Relaxed surfaces of Ca3Pd2Bi3 (Cmcm)

Miller indices refer to the conventional cell with roughly a = 4.7 Å, b = 11.5 Å, c = 16.0 Å. A slab's termination, or an adsorbate's site, needn't be the most stable one. Unless it was free, the lattice is the bulk crystal's, which may come from another functional.

A (010) slab (12 Bi, 12 Ca and 8 Pd atoms), relaxed in r2SCAN+rVV10:
32
Lattice="4.6538 0 0 0 15.7383 0 0 0 24.4745" pbc="T T F"
Ca 0 1.624 7.647
Ca 0 6.245 7.647
Bi 2.327 8.518 7.814
Bi 2.327 15.09 7.814
Bi 2.327 3.935 8.175
Ca 2.327 11.804 8.306
Pd 0 9.46 9.016
Pd 0 14.147 9.016
Pd 2.327 1.656 9.856
Pd 2.327 6.213 9.856
Ca 0 3.935 10.558
Bi 0 11.804 10.605
Bi 0 0.579 10.766
Bi 0 7.291 10.766
Ca 2.327 9.559 11.221
Ca 2.327 14.049 11.221
Ca 2.327 1.69 13.253
Ca 2.327 6.179 13.253
Bi 0 8.448 13.708
Bi 0 15.16 13.708
Bi 0 3.935 13.869
Ca 0 11.804 13.916
Pd 2.327 9.525 14.618
Pd 2.327 14.082 14.618
Pd 0 1.591 15.458
Pd 0 6.278 15.458
Ca 2.327 3.935 16.168
Bi 2.327 11.804 16.3
Bi 2.327 0.649 16.661
Bi 2.327 7.22 16.661
Ca 0 9.493 16.828
Ca 0 14.114 16.828

A (001) slab (6 Bi, 6 Ca and 4 Pd atoms), relaxed in r2SCAN+rVV10:
16
Lattice="4.6538 0 0 2.3269 5.6686 0 0 0 29.6697" pbc="T T F"
Bi 2.327 4.207 7.595
Ca 2.327 0.951 8.487
Pd 4.654 3.42 8.818
Bi 4.654 1.667 10.919
Ca 2.327 4.031 10.882
Ca 2.327 0.925 13.1
Pd 4.654 3.318 13.16
Bi 2.327 4.22 14.267
Bi 4.654 1.449 15.403
Pd 2.327 2.351 16.509
Ca 4.654 4.743 16.569
Ca 4.654 1.637 18.788
Bi 2.327 4.001 18.751
Pd 2.327 2.249 20.851
Ca 4.654 4.717 21.183
Bi 4.654 1.462 22.075

A (170) slab (42 Bi, 42 Ca and 28 Pd atoms), relaxed in r2SCAN+rVV10:
112
Lattice="15.7383 0 0 0 17.2466 0 0 0 26.0362" pbc="T T F"
Bi 0.423 16.846 7.435
Bi 7.447 16.846 7.435
Bi 11.804 16.771 7.752
Ca 9.595 1.898 7.944
Ca 14.012 1.898 7.944
Ca 3.935 16.695 7.865
Pd 1.592 14.555 8.114
Pd 6.278 14.555 8.114
Bi 0.646 3.926 8.818
Bi 7.224 3.926 8.818
Bi 3.935 13.58 9.112
Pd 1.604 1.354 9.231
Pd 6.266 1.354 9.231
Bi 11.804 3.942 9.204
Ca 1.683 11.427 9.222
Ca 6.186 11.427 9.222
Ca 3.935 3.787 9.27
Bi 8.592 13.592 9.274
Bi 15.016 13.592 9.274
Ca 11.804 14.106 9.442
Pd 9.589 16.14 9.387
Pd 14.018 16.14 9.387
Ca 9.409 6.293 9.488
Ca 14.198 6.293 9.488
Bi 0.81 8.445 10.03
Bi 7.06 8.445 10.03
Pd 1.553 5.768 10.673
Pd 6.316 5.768 10.673
Ca 3.935 8.2 10.724
Bi 11.804 8.222 10.742
Ca 1.693 15.673 10.657
Ca 6.176 15.673 10.657
Bi 3.935 0.883 10.752
Ca 11.804 0.945 10.767
Pd 9.553 3.303 10.77
Pd 14.054 3.303 10.77
Bi 8.442 0.824 10.868
Bi 15.165 0.824 10.868
Ca 9.506 10.524 10.999
Ca 14.102 10.524 10.999
Ca 1.71 2.886 12.066
Ca 6.159 2.886 12.066
Pd 1.638 10.206 12.116
Pd 6.231 10.206 12.116
Bi 0.515 12.726 12.068
Bi 7.354 12.726 12.068
Bi 3.935 5.303 12.172
Ca 11.804 5.267 12.194
Bi 11.804 12.561 12.336
Ca 3.935 12.682 12.268
Bi 8.436 5.17 12.392
Bi 15.172 5.17 12.392
Pd 9.606 7.662 12.403
Pd 14.001 7.662 12.403
Ca 9.533 14.994 12.596
Ca 14.075 14.994 12.596
Ca 1.663 7.317 13.44
Ca 6.206 7.317 13.44
Pd 1.737 14.649 13.633
Pd 6.132 14.649 13.633
Bi 0.566 17.141 13.644
Bi 7.303 17.141 13.644
Bi 3.935 9.749 13.7
Ca 11.804 9.629 13.768
Ca 3.935 17.044 13.842
Pd 9.507 12.105 13.92
Pd 14.101 12.105 13.92
Bi 11.804 17.008 13.864
Ca 9.579 2.179 13.97
Ca 14.029 2.179 13.97
Bi 8.384 9.584 13.969
Bi 15.223 9.584 13.969
Ca 1.636 11.787 15.037
Ca 6.233 11.787 15.037
Bi 0.573 4.24 15.168
Bi 7.296 4.24 15.168
Pd 1.684 1.762 15.266
Pd 6.185 1.762 15.266
Ca 3.935 4.119 15.269
Bi 11.804 4.181 15.284
Bi 3.935 14.089 15.295
Ca 11.804 14.111 15.313
Ca 9.562 6.637 15.38
Ca 14.045 6.637 15.38
Pd 9.423 16.543 15.363
Pd 14.185 16.543 15.363
Bi 8.679 13.865 16.006
Bi 14.929 13.865 16.006
Ca 1.54 16.018 16.548
Ca 6.329 16.018 16.548
Pd 1.72 6.171 16.649
Pd 6.149 6.171 16.649
Ca 3.935 8.205 16.594
Bi 3.935 1.123 16.832
Ca 11.804 1.277 16.766
Pd 9.473 3.71 16.805
Pd 14.135 3.71 16.805
Bi 0.723 8.719 16.762
Bi 7.147 8.719 16.762
Ca 9.552 10.884 16.814
Ca 14.055 10.884 16.814
Bi 11.804 8.731 16.924
Bi 8.515 1.138 17.218
Bi 15.093 1.138 17.218
Pd 9.461 7.756 17.922
Pd 14.147 7.756 17.922
Ca 1.726 3.166 18.092
Ca 6.143 3.166 18.092
Ca 11.804 5.616 18.171
Bi 3.935 5.54 18.284
Bi 8.292 5.465 18.601
Bi 15.316 5.465 18.601

A (041) slab (24 Bi, 24 Ca and 16 Pd atoms), relaxed in r2SCAN+rVV10 with the first 25 atoms held:
64
Lattice="4.6538 0 0 2.3269 31.983 0 0 0 27.9273" pbc="T T F"
Bi 2.327 5.178 11.763
Bi 4.654 17.776 12.049
Bi 2.327 0.727 12.319
Bi 4.654 13.325 12.605
Pd 2.327 7.676 13.011
Ca 2.327 15.621 12.96
Ca 4.654 29.404 13.089
Ca 2.327 23.699 13.418
Pd 2.327 31.725 13.353
Bi 4.654 26.037 13.52
Bi 4.654 8.96 13.637
Ca 2.327 11.298 13.739
Pd 2.327 3.272 13.804
Ca 4.654 5.593 14.068
Pd 2.327 27.321 14.146
Ca 2.327 19.376 14.197
Bi 4.654 21.672 14.552
Bi 4.654 2.287 14.838
Bi 4.654 17.221 15.108
Bi 2.327 29.819 15.394
Ca 2.327 0.132 15.75
Pd 4.654 24.17 15.801
Ca 4.654 13.915 15.878
Pd 2.327 16.236 16.142
Ca 2.327 8.21 16.208
Bi 2.327 24.91 7.733
Ca 2.327 27.994 7.723
Ca 4.654 22.708 7.994
Pd 4.654 26.215 8.706
Ca 4.654 18.245 8.793
Bi 2.327 20.586 8.923
Bi 2.327 16.049 9.335
Bi 4.654 28.935 9.686
Pd 2.327 23.121 10.192
Ca 2.327 12.909 10.383
Bi 2.327 9.606 10.509
Ca 2.327 31.022 10.542
Pd 4.654 15.366 10.675
Ca 4.654 7.356 10.795
Bi 4.654 24.397 10.842
Ca 2.327 26.686 10.907
Pd 2.327 18.661 10.976
Ca 4.654 21.052 11.263
Pd 4.654 10.735 11.512
Ca 4.654 2.906 11.634
Bi 4.654 10.591 16.308
Ca 4.654 27.669 16.383
Pd 4.654 19.619 16.471
Bi 2.327 25.417 16.62
Ca 2.327 22.073 16.798
Ca 2.327 3.98 16.863
Pd 2.327 11.837 16.982
Bi 4.654 6.205 17.354
Bi 2.327 18.91 17.8
Bi 4.654 1.285 17.882
Bi 2.327 14.367 18.237
Ca 4.654 16.716 18.348
Pd 4.654 8.83 18.421
Pd 2.327 2.022 18.811
Pd 4.654 3.845 19.157
Ca 4.654 12.238 19.183
Bi 2.327 10.016 19.406
Ca 2.327 6.818 19.524
Bi 2.327 3.872 20.667
